Crystal record: Sc4TiO8 (C2/m)

Sc4TiO8 was derived from Al4TiO8 (C2/m; itself a constructed crystal) by replacing Al by Sc.

Structure relaxed by r2SCAN in a DFT program. Also run on that structure: the hybrid HSE06. Relaxed separately: PBEsol and the machine-learned potential MACE-MPA-0.

Computing times, on virtual CPUs of a shared AMD EPYC server
Method | k-points | One run
r2SCAN | 10×10×10 | 3.2 min on 2 CPUs
PBEsol | 10×10×10 | 1.8 min on 2 CPUs
r2SCAN (second run) | 10×10×10 | 96 s on 2 CPUs
HSE06 | 6×6×6 | 72 s on 6 CPUs
RS-DDH | 6×6×6 | 1.7 min on 6 CPUs
MACE-MPA-0 | n/a | 1.1 s on 1 CPU
One run is the wall time to compute the 13-atom cell from scratch, at fixed geometry with those k-points, plus any analysis of its bands, orbitals and charges, which differs between methods. One run of RS-DDH leaves out the run for its permittivity.

data_Sc4TiO8
_symmetry_space_group_name_H-M 'C2/m'
_symmetry_Int_Tables_number 12
_cell_length_a 11.964
_cell_length_b 3.108
_cell_length_c 10.128
_cell_angle_alpha 90
_cell_angle_beta 122.87
_cell_angle_gamma 90
loop_
_atom_site_label
_atom_site_fract_x
_atom_site_fract_y
_atom_site_fract_z
O1 0.1195 0 0.7201
O2 0.1104 0 0.2324
O3 0.3542 0 0.5205
O4 0.4065 0 0.0214
Sc1 0.2353 0 0.6322
Sc2 0.4707 0 0.2557
Ti1 0 0 0

Sc has 6 O at 1.98 to 2.39 Å; Ti has 6 O at 1.98 to 1.99 Å.

Band gap (eV): r2SCAN gives 3.20, HSE06 gives 4.42, PBEsol gives 2.82
Formation energy (eV/atom): r2SCAN gives −3.647, PBEsol gives −3.431
Volume per atom (Å³): r2SCAN gives 12.16, PBEsol gives 12.01, MACE-MPA-0 gives 12.63
Bulk modulus (GPa): MACE-MPA-0 gives 114
Harmonic-mean hole mass (m_e): r2SCAN gives 1.74, PBEsol gives 1.62

In r2SCAN the gap is indirect; the valence edge is mainly O p; the conduction edge is mainly Ti d.

At 0 K, MACE-MPA-0 finds it unstable, with imaginary vibration at the zone centre (down to 201i cm⁻¹).